Relaxed structures from a DFT study of an adatom of Se on free-standing monolayer 1T-SnSe2

They can include metastable forms and reference structures, such as a clean host or a free molecule. Learned potentials proposed many of the starting structures, and made any amorphous part.

A slab (Se73Sn36, charge -2, net moment 2 μB), relaxed in r2SCAN+rVV10:
109
Lattice="22.8928 0 0 -11.4464 19.8258 0 0 0 19" pbc="T T F"
Se 1.897 1.105 6.9
Se 5.721 1.094 6.885
Se 9.53 1.102 6.887
Se 13.344 1.093 6.885
Se 17.15 1.099 6.886
Se 20.965 1.087 6.888
Se 0.001 4.392 6.901
Se 3.844 4.421 6.857
Se 7.641 4.393 6.883
Se 11.43 4.394 6.883
Se 15.256 4.392 6.884
Se 19.021 4.419 6.856
Se -1.918 7.717 6.889
Se 1.903 7.707 6.889
Se 5.718 7.72 6.885
Se 9.533 7.703 6.879
Se 13.345 7.713 6.881
Se 17.158 7.708 6.881
Se -3.813 11.004 6.886
Se -0.016 11.004 6.888
Se 3.814 11.002 6.889
Se 7.614 11.002 6.884
Se 11.447 11 6.881
Se 15.245 11.001 6.881
Se -5.729 14.32 6.884
Se -1.916 14.31 6.883
Se 1.898 14.32 6.888
Se 5.713 14.309 6.886
Se 9.525 14.315 6.883
Se 13.35 14.304 6.879
Se -7.628 17.607 6.885
Se -3.83 17.61 6.885
Se 0 17.61 6.886
Se 3.796 17.609 6.887
Se 7.622 17.603 6.886
Se 11.431 17.563 6.853
Sn 20.878 3.348 8.412
Sn 2.006 3.359 8.42
Sn 11.433 19.705 8.41
Sn 5.742 3.291 8.469
Sn 9.538 3.296 8.465
Sn 13.341 3.296 8.465
Sn 17.14 3.29 8.47
Sn -0.01 6.601 8.473
Sn 3.816 6.627 8.471
Sn 7.629 6.604 8.463
Sn 11.44 6.603 8.462
Sn 15.251 6.604 8.462
Sn 19.062 6.624 8.471
Sn -1.915 9.909 8.468
Sn 1.898 9.909 8.469
Sn 5.719 9.912 8.467
Sn 9.533 9.905 8.462
Sn 13.347 9.905 8.461
Sn 17.159 9.911 8.464
Sn -3.823 13.21 8.464
Sn -0.009 13.211 8.466
Sn 3.806 13.21 8.467
Sn 7.62 13.205 8.466
Sn 11.439 13.205 8.461
Sn 15.258 13.204 8.463
Sn -5.728 16.513 8.464
Sn -1.915 16.513 8.465
Sn 1.898 16.513 8.466
Sn 5.711 16.512 8.467
Sn 9.514 16.498 8.469
Sn 13.363 16.496 8.468
Sn -7.64 19.817 8.47
Sn -3.821 19.814 8.465
Sn -0.009 19.817 8.465
Sn 3.803 19.816 8.467
Sn 7.619 19.816 8.47
Se -0.01 2.192 9.918
Se 3.829 2.205 10.049
Se 7.645 2.199 10.048
Se 11.431 2.2 10.046
Se 15.25 2.199 10.048
Se 19.036 2.204 10.048
Se -1.933 5.515 10.049
Se 5.718 5.501 10.04
Se 9.535 5.491 10.042
Se 13.344 5.501 10.044
Se 17.159 5.493 10.038
Se -3.821 8.819 10.049
Se -0.016 8.812 10.048
Se 7.618 8.812 10.043
Se 11.449 8.809 10.04
Se 15.243 8.811 10.041
Se -5.73 12.11 10.047
Se -1.916 12.101 10.045
Se 1.899 12.111 10.049
Se 5.717 12.1 10.047
Se 9.531 12.106 10.044
Se 13.347 12.096 10.04
Se -7.624 15.406 10.046
Se -3.831 15.417 10.044
Se 0.001 15.418 10.045
Se 3.797 15.417 10.046
Se 7.625 15.406 10.048
Se 11.432 15.413 10.036
Se -9.542 18.694 10.046
Se -5.728 18.706 10.045
Se -1.915 18.715 10.047
Se 1.898 18.706 10.045
Se 5.711 18.714 10.049
Se 9.523 18.684 10.048
Se 1.919 5.512 10.051
Se 3.823 8.819 10.05
Se -0.127 2.132 12.147

A slab (Se73Sn36, charge -2), relaxed in r2SCAN+rVV10:
109
Lattice="22.8928 0 0 -11.4464 19.8258 0 0 0 19" pbc="T T F"
Se 13.335 1.116 7.231
Se 15.207 4.436 7.241
Se 17.146 7.718 7.228
Se -3.819 11.013 7.224
Se -1.885 14.305 7.243
Se -0.001 17.626 7.226
Se 9.509 1.103 7.268
Se 17.16 1.088 7.293
Se 11.414 4.443 7.278
Se 19.083 4.42 7.291
Se -1.883 7.668 7.28
Se 13.304 7.717 7.277
Se 0.048 11.003 7.279
Se 15.244 11.038 7.266
Se -5.722 14.306 7.287
Se 1.942 14.282 7.28
Se -3.803 17.627 7.288
Se 3.864 17.621 7.282
Se 7.538 4.412 7.394
Se 1.919 7.672 7.389
Se 5.692 7.67 7.403
Se 9.494 7.734 7.357
Se 3.816 11.013 7.351
Se 7.648 11.059 7.403
Se 11.392 11.088 7.392
Se 5.761 14.327 7.39
Se 5.653 1.101 7.468
Se 21.015 1.083 7.545
Se 0.017 4.363 7.465
Se 3.774 4.351 7.531
Se 9.564 14.379 7.529
Se 13.317 14.377 7.466
Se 7.675 17.628 7.466
Se -7.651 17.633 7.556
Se 1.821 0.957 7.88
Se 11.527 17.771 7.878
Sn 11.449 -0.001 8.806
Sn 15.214 0.009 8.831
Sn 13.318 3.322 8.825
Sn 15.227 6.63 8.824
Sn 19.044 6.646 8.829
Sn -5.723 9.911 8.804
Sn -1.906 9.906 8.829
Sn -3.795 13.195 8.816
Sn 0.012 13.209 8.835
Sn -1.878 16.513 8.817
Sn 1.915 16.522 8.832
Sn 9.52 3.317 8.894
Sn 17.111 3.337 8.854
Sn -0.023 6.605 8.949
Sn 11.42 6.622 8.884
Sn 1.907 9.907 8.914
Sn 13.333 9.921 8.892
Sn -7.593 13.169 8.885
Sn 3.82 13.219 8.915
Sn -5.658 16.483 8.933
Sn -3.755 19.815 8.887
Sn 18.962 0.035 8.984
Sn 20.895 3.386 8.981
Sn 3.8 6.601 9.018
Sn 7.615 6.611 8.964
Sn 5.718 9.915 8.964
Sn 9.527 9.923 8.963
Sn 7.629 13.232 9.018
Sn 5.715 16.542 8.951
Sn 5.712 3.3 9.074
Sn 11.442 13.225 9.071
Sn 1.875 3.306 9.219
Sn -9.465 16.409 9.191
Sn 9.52 16.547 9.217
Sn -7.497 19.814 9.194
Sn 22.664 0.133 9.432
Se 11.463 2.183 10.413
Se 15.18 2.209 10.408
Se 13.34 5.514 10.417
Se 17.123 5.574 10.407
Se -3.856 8.823 10.398
Se 15.286 8.806 10.412
Se -5.679 12.054 10.412
Se -1.897 12.123 10.404
Se -3.718 15.363 10.434
Se -0.002 15.405 10.405
Se -1.831 18.715 10.414
Se 1.878 18.752 10.401
Se 7.669 2.165 10.525
Se 18.953 2.275 10.516
Se 9.55 5.529 10.495
Se -2.021 5.617 10.497
Se -0.013 8.826 10.475
Se 3.779 8.824 10.543
Se 7.644 8.802 10.544
Se 11.432 8.789 10.494
Se 1.888 12.126 10.463
Se 5.693 12.139 10.544
Se 13.404 12.101 10.523
Se 3.796 15.422 10.477
Se 5.573 18.766 10.499
Se 5.732 5.529 10.597
Se 1.877 5.601 10.64
Se 9.523 12.095 10.596
Se -7.466 15.217 10.579
Se 7.534 15.398 10.64
Se -5.463 18.681 10.58
Se 3.879 2.199 10.764
Se -0.248 2.474 10.768
Se 11.479 15.363 10.761
Se 9.185 18.802 10.768
Se -8.699 18.236 11.097
Se -10.562 19.341 11.776

A slab (Se73Sn36, charge +2), relaxed in HSE06:
109
Lattice="22.9362 0 0 -11.4681 19.8634 0 0 0 19" pbc="T T F"
Se 18.983 4.515 6.975
Se 13.401 14.188 6.978
Se 17.186 1.113 7.095
Se 21.059 1.13 7.095
Se 15.234 4.424 7.108
Se 13.358 7.714 7.129
Se 17.189 7.755 7.136
Se 11.447 10.985 7.105
Se 15.309 11.013 7.136
Se 9.556 14.332 7.094
Se 7.644 17.659 7.098
Se 11.506 17.676 7.097
Se 9.532 1.096 7.249
Se 13.359 1.1 7.171
Se 11.437 4.405 7.179
Se -1.882 7.719 7.213
Se 5.713 7.71 7.245
Se 9.532 7.705 7.176
Se -3.812 11.045 7.204
Se 0.008 11.033 7.232
Se 3.81 11.024 7.219
Se 7.631 11.023 7.167
Se 1.905 14.345 7.211
Se 5.725 14.343 7.161
Se -5.726 14.379 7.216
Se -1.912 14.359 7.234
Se -0.019 17.656 7.224
Se 3.813 17.655 7.163
Se 7.624 4.403 7.251
Se 1.909 7.694 7.285
Se -3.853 17.674 7.291
Se 5.699 1.088 7.372
Se 0.084 4.319 7.386
Se 3.792 4.395 7.37
Se -7.691 17.78 7.392
Se 1.984 1.147 7.476
Sn 20.786 3.455 8.443
Sn 13.383 16.277 8.451
Sn 19.082 -0.001 8.634
Sn 17.128 3.324 8.634
Sn 11.441 13.175 8.632
Sn 9.538 16.531 8.634
Sn 11.412 19.833 8.628
Sn 13.36 3.312 8.724
Sn 11.46 6.619 8.73
Sn 15.267 6.63 8.688
Sn -3.858 6.689 8.704
Sn -5.736 9.933 8.738
Sn 9.546 9.918 8.72
Sn 13.373 9.91 8.687
Sn -7.606 13.181 8.706
Sn 7.634 13.236 8.704
Sn 5.722 16.549 8.708
Sn 3.809 19.86 8.708
Sn 9.574 3.314 8.795
Sn 7.655 6.638 8.792
Sn -1.908 9.949 8.783
Sn 1.91 9.945 8.813
Sn 5.734 9.945 8.774
Sn -3.808 13.24 8.785
Sn 0.005 13.247 8.795
Sn 3.819 13.245 8.764
Sn -1.903 16.548 8.818
Sn 1.909 16.552 8.767
Sn 0.009 19.861 8.78
Sn 7.686 0 8.878
Sn 5.798 3.35 8.888
Sn -0.007 6.65 8.855
Sn 3.841 6.66 8.873
Sn -5.715 16.536 8.86
Sn 3.924 0.08 9.079
Sn 2.026 3.363 9.074
Se 19.174 2.242 10.151
Se 17.202 5.499 10.222
Se 13.36 12.151 10.222
Se 11.525 15.489 10.154
Se 9.59 18.782 10.214
Se 11.505 2.211 10.335
Se 15.324 2.21 10.262
Se -1.979 5.45 10.256
Se 9.579 5.534 10.337
Se 13.392 5.522 10.277
Se -3.84 8.823 10.32
Se 11.476 8.842 10.275
Se 15.277 8.823 10.271
Se 7.665 8.863 10.331
Se -5.748 12.127 10.321
Se 5.756 12.17 10.315
Se 9.574 12.17 10.258
Se -7.738 15.425 10.261
Se 3.85 15.466 10.312
Se 7.683 15.478 10.25
Se 1.947 18.766 10.319
Se 5.777 18.781 10.251
Se 7.706 2.22 10.42
Se 5.773 5.569 10.418
Se -0.025 8.849 10.385
Se 3.835 8.876 10.387
Se -1.915 12.139 10.357
Se 1.919 12.155 10.358
Se -3.819 15.42 10.389
Se 0.017 15.45 10.361
Se -1.866 18.75 10.392
Se 1.905 5.611 10.491
Se -5.66 18.711 10.495
Se 0.089 2.156 10.585
Se 3.97 2.298 10.589
Se -9.557 18.869 10.588
Se 1.163 0.676 12.025

A slab (Se73Sn36, charge +1, net moment 1 μB), relaxed in HSE06:
109
Lattice="22.9362 0 0 -11.4681 19.8634 0 0 0 19" pbc="T T F"
Se 5.748 7.715 7.33
Se 9.558 7.692 7.344
Se 13.378 7.691 7.344
Se 17.187 7.714 7.329
Se 7.645 11.025 7.314
Se 11.468 11.011 7.315
Se 15.29 11.025 7.313
Se -3.823 11.055 7.324
Se 0 11.059 7.338
Se 3.823 11.055 7.325
Se 3.828 4.388 7.439
Se 7.632 4.376 7.426
Se 11.468 4.381 7.41
Se 15.304 4.376 7.426
Se 19.109 4.386 7.441
Se -1.907 7.733 7.353
Se 1.906 7.733 7.354
Se 9.553 14.334 7.353
Se 13.382 14.334 7.352
Se -5.734 14.378 7.367
Se -1.912 14.379 7.376
Se 1.912 14.379 7.377
Se 5.733 14.377 7.368
Se 0 17.675 7.432
Se 5.669 1.092 7.543
Se 9.538 1.093 7.46
Se 13.398 1.093 7.46
Se 17.267 1.092 7.545
Se -7.665 17.713 7.506
Se -3.841 17.682 7.453
Se 3.84 17.682 7.454
Se 7.664 17.713 7.508
Se 11.467 17.666 7.522
Se -0.001 4.409 7.555
Se 1.775 1.112 7.827
Se 21.16 1.112 7.829
Sn 7.658 6.616 8.93
Sn 11.468 6.608 8.932
Sn 15.278 6.616 8.929
Sn -3.859 6.684 8.906
Sn 3.859 6.684 8.906
Sn -5.737 9.942 8.88
Sn 5.736 9.942 8.881
Sn 9.556 9.909 8.885
Sn 13.379 9.909 8.884
Sn -1.918 9.967 8.893
Sn 1.917 9.967 8.893
Sn 7.626 13.205 8.899
Sn 11.468 13.19 8.901
Sn 15.31 13.205 8.898
Sn -3.823 13.251 8.913
Sn 0 13.259 8.924
Sn 3.822 13.251 8.914
Sn 9.562 3.305 9
Sn 13.374 3.305 9
Sn -0.001 6.703 8.955
Sn 9.522 16.442 8.995
Sn 13.413 16.442 8.993
Sn -5.732 16.54 8.999
Sn 5.73 16.54 9.001
Sn -1.911 16.556 8.984
Sn 1.91 16.556 8.985
Sn 0 19.86 9.016
Sn 5.758 3.314 9.054
Sn 17.178 3.314 9.055
Sn 2.009 3.444 9.091
Sn 20.928 3.443 9.096
Sn -3.82 19.859 9.051
Sn 3.819 19.859 9.052
Sn -7.634 19.846 9.194
Sn 7.633 19.845 9.196
Sn 11.467 19.604 9.311
Se 9.557 5.532 10.518
Se 13.379 5.532 10.518
Se 5.731 5.565 10.52
Se 17.204 5.565 10.52
Se 7.64 8.833 10.456
Se 11.468 8.825 10.46
Se 15.296 8.833 10.456
Se -3.835 8.867 10.462
Se 0 8.887 10.483
Se 3.833 8.867 10.463
Se -5.726 12.113 10.463
Se -1.915 12.145 10.475
Se 1.914 12.145 10.476
Se 5.725 12.113 10.464
Se 9.55 12.101 10.452
Se 13.386 12.101 10.451
Se -7.615 15.343 10.53
Se 7.614 15.343 10.531
Se 11.468 15.348 10.521
Se -3.819 15.424 10.53
Se -0.001 15.435 10.529
Se 3.818 15.424 10.531
Se 7.658 2.215 10.604
Se 11.467 2.209 10.571
Se 15.277 2.215 10.604
Se -1.967 5.681 10.569
Se 1.967 5.679 10.568
Se -5.698 18.722 10.647
Se -1.903 18.745 10.582
Se 1.901 18.745 10.582
Se 5.697 18.722 10.648
Se 3.825 2.26 10.692
Se 19.108 2.259 10.695
Se -9.444 18.502 10.732
Se 9.444 18.502 10.732
Se -0.004 3.186 11.191
Se 0.006 1.005 11.687

A slab (Se73Sn36, charge +1, net moment 1 μB), relaxed in HSE06:
109
Lattice="22.9362 0 0 -11.4681 19.8634 0 0 0 19" pbc="T T F"
Se 17.19 1.103 7.136
Se 21.019 1.114 7.121
Se 15.261 4.419 7.148
Se 19.028 4.477 7.07
Se 11.457 11.008 7.147
Se 13.39 14.242 7.069
Se 9.549 14.336 7.136
Se 7.628 17.647 7.125
Se 11.473 17.647 7.12
Se 9.558 1.098 7.223
Se 13.369 1.096 7.18
Se 7.653 4.419 7.216
Se 11.46 4.41 7.182
Se -1.891 7.716 7.238
Se 5.729 7.729 7.224
Se 9.549 7.72 7.182
Se 13.374 7.722 7.162
Se 17.199 7.744 7.18
Se -3.816 11.039 7.233
Se -0.004 11.028 7.243
Se 3.807 11.025 7.22
Se 7.633 11.03 7.18
Se 15.305 11.023 7.18
Se -1.919 14.346 7.243
Se 1.895 14.337 7.218
Se 5.711 14.334 7.174
Se -5.731 14.367 7.236
Se -0.016 17.649 7.22
Se 3.801 17.643 7.174
Se 5.742 1.093 7.293
Se 0.072 4.358 7.345
Se 3.817 4.427 7.294
Se 1.901 7.707 7.267
Se -7.657 17.747 7.342
Se -3.843 17.656 7.265
Se 2.033 1.175 7.365
Sn 20.842 3.39 8.556
Sn 13.357 16.356 8.555
Sn 11.424 19.838 8.636
Sn 13.369 3.307 8.739
Sn 17.146 3.306 8.692
Sn 11.469 6.622 8.742
Sn 15.279 6.624 8.726
Sn -3.843 6.657 8.75
Sn 9.548 9.925 8.739
Sn 13.376 9.921 8.726
Sn -7.625 13.207 8.748
Sn 7.628 13.237 8.727
Sn 11.435 13.197 8.691
Sn 5.716 16.543 8.724
Sn 9.522 16.537 8.684
Sn 7.614 19.841 8.685
Sn 3.809 19.852 8.728
Sn 7.686 0.005 8.83
Sn 5.796 3.347 8.82
Sn 9.578 3.315 8.773
Sn 0.003 6.634 8.848
Sn 7.66 6.638 8.774
Sn 3.847 6.654 8.831
Sn -1.91 9.937 8.805
Sn 1.91 9.935 8.81
Sn 5.735 9.943 8.772
Sn 17.2 9.931 8.773
Sn -3.817 13.241 8.804
Sn -0.002 13.241 8.802
Sn 3.814 13.239 8.77
Sn -5.722 16.55 8.846
Sn 1.904 16.547 8.77
Sn -1.909 16.551 8.809
Sn 0.01 19.859 8.771
Sn 3.917 0.079 8.952
Sn 2.028 3.353 8.954
Se 19.122 2.211 10.223
Se 11.475 15.455 10.222
Se 11.492 2.209 10.329
Se 15.302 2.206 10.291
Se -1.948 5.463 10.304
Se 9.578 5.53 10.325
Se 13.39 5.519 10.297
Se 17.199 5.497 10.272
Se -3.834 8.817 10.348
Se 7.659 8.848 10.329
Se 11.474 8.837 10.297
Se 15.278 8.822 10.306
Se -5.75 12.136 10.348
Se 9.561 12.149 10.29
Se 13.359 12.148 10.271
Se 5.742 12.152 10.324
Se -7.711 15.446 10.303
Se 3.831 15.454 10.32
Se 7.658 15.455 10.279
Se 9.524 18.741 10.252
Se 1.926 18.76 10.324
Se 5.745 18.768 10.279
Se 7.701 2.229 10.374
Se 1.93 5.579 10.438
Se 5.781 5.555 10.374
Se -0.014 8.835 10.388
Se 3.841 8.856 10.372
Se -1.917 12.136 10.371
Se 1.916 12.145 10.36
Se -3.824 15.434 10.387
Se 0.007 15.45 10.36
Se -5.672 18.745 10.436
Se -1.878 18.762 10.371
Se 0.091 2.205 10.521
Se 3.961 2.286 10.489
Se -9.513 18.839 10.52
Se 1.188 0.685 11.931

A slab (Se73Sn36, charge +1, net moment 1 μB), relaxed in HSE06:
109
Lattice="22.9362 0 0 -11.4681 19.8634 0 0 0 19" pbc="T T F"
Se 13.392 14.185 7.027
Se 9.553 14.335 7.147
Se 11.488 17.664 7.147
Se 9.548 1.095 7.234
Se 13.37 1.094 7.203
Se 17.188 1.104 7.181
Se 21.019 1.089 7.164
Se 7.652 4.412 7.224
Se 11.467 4.403 7.202
Se 15.285 4.409 7.194
Se 19.087 4.437 7.181
Se 5.731 7.73 7.229
Se 9.553 7.709 7.194
Se 13.384 7.703 7.184
Se 17.214 7.716 7.216
Se -3.818 11.038 7.237
Se -0.005 11.035 7.246
Se 3.814 11.034 7.228
Se 7.639 11.03 7.193
Se 11.457 10.987 7.152
Se 15.315 10.998 7.181
Se 1.899 14.342 7.225
Se 5.721 14.341 7.193
Se -5.735 14.367 7.23
Se -1.92 14.351 7.243
Se 3.805 17.65 7.197
Se -0.018 17.651 7.229
Se 7.631 17.657 7.162
Se 5.722 1.083 7.301
Se 0.075 4.417 7.315
Se 3.825 4.431 7.282
Se -1.902 7.724 7.256
Se 1.905 7.722 7.272
Se -3.85 17.662 7.268
Se 1.983 1.154 7.377
Se -7.688 17.755 7.356
Sn 13.365 16.293 8.487
Sn 20.92 3.365 8.711
Sn 9.549 9.915 8.75
Sn 13.38 9.903 8.733
Sn -7.612 13.182 8.737
Sn 7.63 13.234 8.742
Sn 11.436 13.178 8.686
Sn 5.719 16.545 8.749
Sn 9.526 16.538 8.703
Sn 7.616 19.857 8.735
Sn 11.408 19.854 8.671
Sn 7.676 0.005 8.838
Sn 9.573 3.311 8.786
Sn 13.374 3.302 8.766
Sn 17.169 3.301 8.76
Sn 5.779 3.351 8.818
Sn -3.827 6.641 8.803
Sn 7.657 6.634 8.781
Sn 11.471 6.613 8.76
Sn 15.289 6.612 8.765
Sn 3.84 6.656 8.829
Sn -5.726 9.915 8.785
Sn -1.908 9.938 8.813
Sn 1.912 9.941 8.815
Sn 5.734 9.941 8.782
Sn -3.816 13.238 8.801
Sn -0.001 13.242 8.804
Sn 3.816 13.241 8.781
Sn -5.728 16.55 8.842
Sn -1.912 16.55 8.811
Sn 1.905 16.549 8.781
Sn 0.007 19.859 8.784
Sn 3.812 19.854 8.758
Sn 1.983 3.38 8.911
Sn -0.002 6.643 8.855
Sn 3.902 0.1 8.978
Se 11.514 15.461 10.205
Se 11.478 2.204 10.344
Se 15.284 2.197 10.328
Se 19.075 2.18 10.313
Se 9.571 5.526 10.337
Se 13.382 5.515 10.325
Se 17.197 5.503 10.33
Se 7.661 8.847 10.338
Se 11.474 8.833 10.31
Se 15.278 8.825 10.325
Se -5.75 12.136 10.349
Se 9.568 12.15 10.298
Se 13.365 12.145 10.263
Se 5.746 12.152 10.335
Se -7.734 15.44 10.274
Se 7.669 15.446 10.3
Se 3.831 15.45 10.335
Se 9.561 18.737 10.282
Se 1.922 18.755 10.341
Se 5.744 18.751 10.313
Se 7.679 2.224 10.377
Se -1.935 5.533 10.379
Se 1.93 5.577 10.436
Se 5.772 5.56 10.375
Se -3.834 8.833 10.37
Se -0.005 8.849 10.395
Se 3.842 8.855 10.377
Se -1.916 12.143 10.373
Se 1.917 12.15 10.366
Se -3.834 15.433 10.384
Se 0.002 15.449 10.364
Se -5.682 18.741 10.441
Se -1.888 18.756 10.376
Se 0.04 2.2 10.485
Se 3.922 2.32 10.477
Se -9.541 18.883 10.541
Se 1.225 0.684 11.973

A slab (Se73Sn36), relaxed in HSE06:
109
Lattice="22.9362 0 0 -11.4681 19.8634 0 0 0 19" pbc="T T F"
Se 1.906 1.138 6.917
Se 5.769 1.148 6.876
Se 9.56 1.124 6.908
Se 13.375 1.124 6.91
Se 17.189 1.124 6.91
Se 20.979 1.147 6.877
Se -0.006 4.445 6.911
Se 3.82 4.445 6.91
Se 7.645 4.442 6.909
Se 11.465 4.435 6.909
Se 15.285 4.435 6.91
Se 19.104 4.442 6.91
Se -1.916 7.748 6.912
Se 1.907 7.749 6.912
Se 5.73 7.748 6.912
Se 9.552 7.745 6.91
Se 13.375 7.743 6.909
Se 17.198 7.745 6.91
Se 11.46 11.049 6.909
Se 15.29 11.048 6.908
Se -3.824 11.053 6.911
Se -0.004 11.055 6.911
Se 3.818 11.056 6.912
Se 7.638 11.054 6.912
Se 13.374 14.32 6.875
Se -5.73 14.359 6.908
Se -1.912 14.364 6.909
Se 1.907 14.365 6.911
Se 5.726 14.364 6.911
Se 9.544 14.36 6.91
Se -7.637 17.669 6.914
Se -3.817 17.673 6.908
Se -0.001 17.675 6.911
Se 3.816 17.675 6.912
Se 7.631 17.674 6.911
Se 11.452 17.67 6.917
Sn 3.915 0.075 8.416
Sn 22.834 0.076 8.416
Sn 13.376 16.462 8.415
Sn 7.664 0.013 8.474
Sn 11.469 0.018 8.474
Sn 15.28 0.018 8.475
Sn 19.085 0.014 8.477
Sn 1.907 3.335 8.475
Sn 9.555 3.333 8.471
Sn 13.375 3.331 8.474
Sn 17.194 3.333 8.473
Sn -1.922 3.355 8.476
Sn 5.735 3.354 8.476
Sn -3.829 6.648 8.475
Sn -0.004 6.646 8.475
Sn 3.818 6.646 8.475
Sn 7.642 6.647 8.475
Sn 11.464 6.641 8.473
Sn 15.286 6.641 8.474
Sn -5.734 9.948 8.474
Sn 9.548 9.948 8.474
Sn 13.375 9.948 8.472
Sn -1.914 9.953 8.474
Sn 1.907 9.954 8.474
Sn 5.728 9.953 8.475
Sn -7.633 13.246 8.474
Sn 11.446 13.246 8.475
Sn -3.822 13.261 8.472
Sn -0.003 13.262 8.473
Sn 3.817 13.262 8.474
Sn 7.636 13.261 8.474
Sn -5.734 16.571 8.472
Sn -1.912 16.57 8.472
Sn 1.907 16.572 8.474
Sn 5.725 16.57 8.475
Sn 9.549 16.571 8.474
Se -9.56 18.779 9.904
Se -0.02 2.25 10.034
Se 3.834 2.25 10.034
Se 7.644 2.229 10.027
Se 11.464 2.228 10.034
Se 15.285 2.228 10.035
Se 19.105 2.229 10.029
Se -1.923 5.549 10.041
Se 1.907 5.541 10.037
Se 5.736 5.548 10.04
Se 9.554 5.539 10.035
Se 13.375 5.538 10.035
Se 17.196 5.539 10.035
Se -3.826 8.849 10.039
Se 7.64 8.849 10.039
Se 11.464 8.847 10.034
Se 15.286 8.847 10.034
Se -0.004 8.851 10.038
Se 3.818 8.851 10.038
Se -5.733 12.148 10.038
Se 9.546 12.148 10.04
Se -1.914 12.159 10.036
Se 1.907 12.159 10.037
Se 5.728 12.159 10.037
Se 13.375 12.156 10.027
Se -7.637 15.445 10.033
Se 11.452 15.445 10.034
Se -3.824 15.468 10.034
Se -0.003 15.468 10.036
Se 3.816 15.468 10.037
Se 7.638 15.468 10.036
Se -5.71 18.781 10.033
Se -1.904 18.78 10.039
Se 1.906 18.779 10.039
Se 5.717 18.781 10.041
Se 9.525 18.782 10.035
Se -9.543 18.772 12.125

A slab (Se73Sn36), relaxed in HSE06:
109
Lattice="22.9362 0 0 -11.4681 19.8634 0 0 0 19" pbc="T T F"
Se 1.914 1.114 6.919
Se 5.771 1.122 6.876
Se 9.56 1.099 6.897
Se 13.378 1.1 6.889
Se 17.197 1.1 6.89
Se 20.99 1.123 6.869
Se 0.001 4.421 6.9
Se 3.823 4.421 6.901
Se 7.646 4.417 6.894
Se 11.467 4.413 6.885
Se 15.291 4.414 6.884
Se 19.113 4.419 6.891
Se -1.91 7.729 6.896
Se 1.912 7.728 6.897
Se 5.733 7.727 6.895
Se 9.555 7.725 6.888
Se 13.38 7.726 6.886
Se 17.204 7.727 6.89
Se -3.819 11.036 6.901
Se 0.001 11.036 6.899
Se 3.821 11.035 6.896
Se 7.642 11.034 6.895
Se 11.465 11.032 6.895
Se 15.296 11.033 6.898
Se -5.726 14.341 6.91
Se -1.909 14.343 6.905
Se 1.91 14.344 6.899
Se 5.731 14.343 6.897
Se 9.55 14.34 6.902
Se 13.381 14.304 6.878
Se -7.633 17.648 6.924
Se 11.458 17.648 6.92
Se -3.815 17.65 6.909
Se 0 17.651 6.901
Se 3.819 17.652 6.896
Se 7.639 17.65 6.9
Sn 3.92 0.054 8.424
Sn 22.84 0.055 8.419
Sn 13.38 3.31 8.446
Sn 17.199 3.312 8.448
Sn 11.469 6.62 8.447
Sn 15.291 6.62 8.447
Sn 13.379 16.441 8.426
Sn -1.917 3.333 8.463
Sn 1.912 3.314 8.471
Sn 5.74 3.333 8.468
Sn 9.56 3.311 8.453
Sn -3.824 6.626 8.454
Sn 0 6.625 8.46
Sn 3.823 6.625 8.46
Sn 7.647 6.626 8.454
Sn -5.729 9.927 8.46
Sn -1.91 9.931 8.461
Sn 1.912 9.932 8.46
Sn 5.733 9.932 8.458
Sn 9.553 9.927 8.455
Sn 13.38 9.927 8.455
Sn -7.628 13.225 8.475
Sn -3.818 13.239 8.47
Sn 0.001 13.241 8.464
Sn 3.822 13.241 8.46
Sn 7.641 13.239 8.46
Sn 11.451 13.225 8.47
Sn -5.73 16.549 8.48
Sn -1.907 16.549 8.47
Sn 5.73 16.55 8.46
Sn 9.553 16.549 8.472
Sn 1.912 16.551 8.461
Sn -3.8 19.855 8.474
Sn 0.006 19.861 8.458
Sn 3.817 19.861 8.454
Sn 7.623 19.856 8.464
Se -9.558 18.76 9.911
Se -0.018 2.233 10.029
Se 3.84 2.234 10.033
Se 7.653 2.213 10.018
Se 11.472 2.21 10.014
Se 15.288 2.209 10.011
Se 19.106 2.211 10.012
Se -1.92 5.529 10.024
Se 1.912 5.525 10.025
Se 5.743 5.532 10.026
Se 9.561 5.519 10.013
Se 13.38 5.516 10.008
Se 17.199 5.517 10.011
Se -3.822 8.825 10.022
Se 0.001 8.829 10.023
Se 3.823 8.83 10.022
Se 7.645 8.827 10.02
Se 11.468 8.822 10.014
Se 15.29 8.822 10.015
Se -5.726 12.122 10.033
Se -1.907 12.134 10.028
Se 1.913 12.137 10.024
Se 5.732 12.136 10.022
Se 9.548 12.123 10.027
Se 13.378 12.128 10.02
Se -7.631 15.42 10.038
Se -3.815 15.444 10.035
Se 0.005 15.447 10.028
Se 3.821 15.447 10.023
Se 7.638 15.444 10.026
Se 11.452 15.42 10.035
Se -5.703 18.761 10.038
Se -1.893 18.761 10.032
Se 1.913 18.76 10.022
Se 5.718 18.761 10.024
Se 9.524 18.761 10.03
Se -9.563 18.763 12.131
